Relaxed surfaces of Sb8Te9 (R-3m)

Miller indices refer to the conventional cell with roughly a = 4.3 Å, c = 102.7 Å. A slab's termination, or an adsorbate's site, needn't be the most stable one. Unless it was free, the lattice is the bulk crystal's, which may come from another functional.

A (0 1 -1 17) slab with O added as an adsorbate (OSb48Te54), relaxed in RPBE with the first 68 atoms held:
103
Lattice="8.5898 0 0 2.1475 40.7625 0 0 0 21.1704" pbc="T T F"
Te 4.295 2.517 5.758
Te 8.59 2.517 5.758
Te 2.147 14.533 5.752
Te 6.442 14.533 5.752
Sb 2.147 0.599 6.127
Sb 6.442 0.599 6.127
Sb 2.147 24.765 6.128
Sb 6.442 24.765 6.128
Te 4.295 26.75 6.116
Te 8.59 26.75 6.116
Te 2.147 10.029 6.183
Te 6.442 10.029 6.183
Sb 4.295 12.619 6.191
Sb 8.59 12.619 6.191
Sb 4.295 36.578 6.218
Sb 8.59 36.578 6.218
Te 2.147 38.758 6.188
Te 6.442 38.758 6.188
Sb 4.295 7.839 6.285
Sb 8.59 7.839 6.285
Sb 2.147 19.929 6.319
Sb 6.442 19.929 6.319
Te 4.295 22.268 6.329
Te 8.59 22.268 6.329
Sb 2.147 29.742 6.323
Sb 6.442 29.742 6.323
Te 2.147 34.413 6.267
Te 6.442 34.413 6.267
Te 2.147 5.659 6.393
Te 6.442 5.659 6.393
Te 4.295 17.831 6.382
Te 8.59 17.831 6.382
Sb 4.295 31.698 6.415
Sb 8.59 31.698 6.415
Te 2.147 0.441 9.074
Te 6.442 0.441 9.074
Te 4.295 12.53 9.134
Te 8.59 12.53 9.134
Te 2.147 24.621 9.196
Te 6.442 24.621 9.196
Sb 2.147 29.441 9.211
Sb 6.442 29.441 9.211
Sb 2.147 39.096 9.249
Sb 6.442 39.096 9.249
Te 4.295 8.067 9.335
Te 8.59 8.067 9.335
Sb 2.147 10.417 9.306
Sb 6.442 10.417 9.306
Sb 2.147 34.4 9.309
Sb 6.442 34.4 9.309
Te 4.295 36.742 9.276
Te 8.59 36.742 9.276
Sb 2.147 5.717 9.364
Sb 6.442 5.717 9.364
Sb 4.295 17.801 9.421
Sb 8.59 17.801 9.421
Te 2.147 20.155 9.395
Te 6.442 20.155 9.395
Sb 4.295 22.497 9.361
Sb 8.59 22.497 9.361
Te 4.295 3.604 9.536
Te 8.59 3.604 9.536
Sb 4.295 27.455 9.46
Sb 8.59 27.455 9.46
Te 4.295 32.275 9.474
Te 8.59 32.275 9.474
Te 2.147 15.693 9.597
Te 6.442 15.693 9.597
Sb 6.38 25.275 12.25
O 2.981 25.491 12.193
Te 2.155 10.485 12.269
Te 6.441 10.483 12.27
Te 2.1 34.639 12.346
Te 6.408 34.652 12.339
Te 2.125 39.088 12.286
Te 6.42 39.089 12.291
Sb 4.292 8.294 12.376
Sb 8.587 8.297 12.376
Te 4.357 22.45 12.43
Sb 4.231 27.132 12.364
Sb 8.356 27.33 12.429
Sb 4.292 37.012 12.359
Sb 8.579 36.987 12.353
Sb 4.292 3.522 12.488
Sb 8.586 3.525 12.485
Te 2.146 6.113 12.485
Te 6.444 6.113 12.486
Te 8.65 18.144 12.497
Sb 6.338 20.25 12.487
Sb 2.205 20.372 12.476
Te 8.816 22.795 12.5
Sb 4.257 32.19 12.535
Sb 8.57 32.197 12.547
Sb 2.129 15.542 12.553
Sb 6.496 15.563 12.554
Te 4.323 18.211 12.616
Te 2.106 30.208 12.573
Te 6.375 30.195 12.608
Te 2.146 1.621 12.949
Te 6.439 1.621 12.952
Te 8.616 13.632 12.952
Te 4.337 13.689 12.992
Sb 1.482 25.208 13.485

A (0 1 -1 17) slab with O added as an adsorbate (OSb48Te54), relaxed in RPBE with the first 68 atoms held:
103
Lattice="8.5898 0 0 2.1475 40.7625 0 0 0 21.1704" pbc="T T F"
Te 4.295 2.517 5.758
Te 8.59 2.517 5.758
Te 2.147 14.533 5.752
Te 6.442 14.533 5.752
Sb 2.147 0.599 6.127
Sb 6.442 0.599 6.127
Sb 2.147 24.765 6.128
Sb 6.442 24.765 6.128
Te 4.295 26.75 6.116
Te 8.59 26.75 6.116
Te 2.147 10.029 6.183
Te 6.442 10.029 6.183
Sb 4.295 12.619 6.191
Sb 8.59 12.619 6.191
Sb 4.295 36.578 6.218
Sb 8.59 36.578 6.218
Te 2.147 38.758 6.188
Te 6.442 38.758 6.188
Sb 4.295 7.839 6.285
Sb 8.59 7.839 6.285
Sb 2.147 19.929 6.319
Sb 6.442 19.929 6.319
Te 4.295 22.268 6.329
Te 8.59 22.268 6.329
Sb 2.147 29.742 6.323
Sb 6.442 29.742 6.323
Te 2.147 34.413 6.267
Te 6.442 34.413 6.267
Te 2.147 5.659 6.393
Te 6.442 5.659 6.393
Te 4.295 17.831 6.382
Te 8.59 17.831 6.382
Sb 4.295 31.698 6.415
Sb 8.59 31.698 6.415
Te 2.147 0.441 9.074
Te 6.442 0.441 9.074
Te 4.295 12.53 9.134
Te 8.59 12.53 9.134
Te 2.147 24.621 9.196
Te 6.442 24.621 9.196
Sb 2.147 29.441 9.211
Sb 6.442 29.441 9.211
Sb 2.147 39.096 9.249
Sb 6.442 39.096 9.249
Te 4.295 8.067 9.335
Te 8.59 8.067 9.335
Sb 2.147 10.417 9.306
Sb 6.442 10.417 9.306
Sb 2.147 34.4 9.309
Sb 6.442 34.4 9.309
Te 4.295 36.742 9.276
Te 8.59 36.742 9.276
Sb 2.147 5.717 9.364
Sb 6.442 5.717 9.364
Sb 4.295 17.801 9.421
Sb 8.59 17.801 9.421
Te 2.147 20.155 9.395
Te 6.442 20.155 9.395
Sb 4.295 22.497 9.361
Sb 8.59 22.497 9.361
Te 4.295 3.604 9.536
Te 8.59 3.604 9.536
Sb 4.295 27.455 9.46
Sb 8.59 27.455 9.46
Te 4.295 32.275 9.474
Te 8.59 32.275 9.474
Te 2.147 15.693 9.597
Te 6.442 15.693 9.597
Sb 2.149 25.208 12.23
Sb 6.441 25.208 12.23
Te 2.147 10.482 12.269
Te 6.442 10.479 12.272
Te 2.119 34.551 12.32
Te 6.47 34.551 12.32
Sb 8.59 37.154 12.341
Te 2.102 39.166 12.272
Te 6.487 39.166 12.271
Sb 4.294 8.289 12.376
Sb 8.591 8.29 12.376
Sb 2.148 20.325 12.447
Sb 6.443 20.325 12.447
Te 4.295 22.491 12.403
Te 8.59 22.493 12.404
Sb 4.295 27.172 12.352
Sb 8.59 27.165 12.35
Sb 4.298 3.498 12.478
Sb 8.588 3.497 12.478
Te 2.148 6.101 12.487
Te 6.443 6.106 12.481
Sb 2.149 15.541 12.546
Sb 6.444 15.542 12.546
Te 4.295 18.141 12.483
Te 8.59 18.141 12.483
Te 2.151 30.13 12.453
Te 6.439 30.13 12.452
Sb 4.294 32.157 12.515
Sb 8.589 32.198 12.525
Te 2.148 1.598 12.936
Te 6.443 1.576 12.874
Te 4.297 13.629 12.928
Te 8.591 13.628 12.927
Sb 4.296 36.961 12.923
O 4.295 37.011 14.77

A (0 1 -1 17) slab with CO added as an adsorbate (COSb48Te54), relaxed in RPBE with the first 68 atoms held:
104
Lattice="8.5898 0 0 2.1475 40.7625 0 0 0 21.1704" pbc="T T F"
Te 4.295 2.517 5.758
Te 8.59 2.517 5.758
Te 2.147 14.533 5.752
Te 6.442 14.533 5.752
Sb 2.147 0.599 6.127
Sb 6.442 0.599 6.127
Sb 2.147 24.765 6.128
Sb 6.442 24.765 6.128
Te 4.295 26.75 6.116
Te 8.59 26.75 6.116
Te 2.147 10.029 6.183
Te 6.442 10.029 6.183
Sb 4.295 12.619 6.191
Sb 8.59 12.619 6.191
Sb 4.295 36.578 6.218
Sb 8.59 36.578 6.218
Te 2.147 38.758 6.188
Te 6.442 38.758 6.188
Sb 4.295 7.839 6.285
Sb 8.59 7.839 6.285
Sb 2.147 19.929 6.319
Sb 6.442 19.929 6.319
Te 4.295 22.268 6.329
Te 8.59 22.268 6.329
Sb 2.147 29.742 6.323
Sb 6.442 29.742 6.323
Te 2.147 34.413 6.267
Te 6.442 34.413 6.267
Te 2.147 5.659 6.393
Te 6.442 5.659 6.393
Te 4.295 17.831 6.382
Te 8.59 17.831 6.382
Sb 4.295 31.698 6.415
Sb 8.59 31.698 6.415
Te 2.147 0.441 9.074
Te 6.442 0.441 9.074
Te 4.295 12.53 9.134
Te 8.59 12.53 9.134
Te 2.147 24.621 9.196
Te 6.442 24.621 9.196
Sb 2.147 29.441 9.211
Sb 6.442 29.441 9.211
Sb 2.147 39.096 9.249
Sb 6.442 39.096 9.249
Te 4.295 8.067 9.335
Te 8.59 8.067 9.335
Sb 2.147 10.417 9.306
Sb 6.442 10.417 9.306
Sb 2.147 34.4 9.309
Sb 6.442 34.4 9.309
Te 4.295 36.742 9.276
Te 8.59 36.742 9.276
Sb 2.147 5.717 9.364
Sb 6.442 5.717 9.364
Sb 4.295 17.801 9.421
Sb 8.59 17.801 9.421
Te 2.147 20.155 9.395
Te 6.442 20.155 9.395
Sb 4.295 22.497 9.361
Sb 8.59 22.497 9.361
Te 4.295 3.604 9.536
Te 8.59 3.604 9.536
Sb 4.295 27.455 9.46
Sb 8.59 27.455 9.46
Te 4.295 32.275 9.474
Te 8.59 32.275 9.474
Te 2.147 15.693 9.597
Te 6.442 15.693 9.597
Sb 2.148 25.188 12.245
Sb 6.442 25.188 12.248
Te 2.147 10.482 12.271
Te 6.442 10.482 12.271
Sb 4.295 27.148 12.344
Sb 8.59 27.147 12.344
Te 2.147 34.618 12.339
Te 6.442 34.619 12.34
Te 2.147 39.064 12.29
Te 6.443 39.064 12.29
Sb 4.295 8.296 12.375
Sb 8.59 8.297 12.374
Te 4.295 22.49 12.402
Te 8.589 22.49 12.402
Sb 4.295 36.974 12.352
Sb 8.59 36.968 12.352
Sb 4.296 3.52 12.484
Sb 8.591 3.519 12.484
Te 2.147 6.108 12.484
Te 6.443 6.108 12.485
Sb 2.148 15.541 12.546
Sb 6.443 15.541 12.546
Te 4.295 18.142 12.488
Te 8.59 18.142 12.488
Sb 2.148 20.318 12.451
Sb 6.443 20.317 12.451
Te 2.146 30.141 12.544
Te 6.443 30.141 12.544
Sb 4.294 32.132 12.537
Sb 8.59 32.137 12.537
Te 2.148 1.616 12.941
Te 6.443 1.616 12.941
Te 4.296 13.63 12.93
Te 8.591 13.63 12.931
C 2.8 24.414 16.75
O 2.306 23.54 17.29
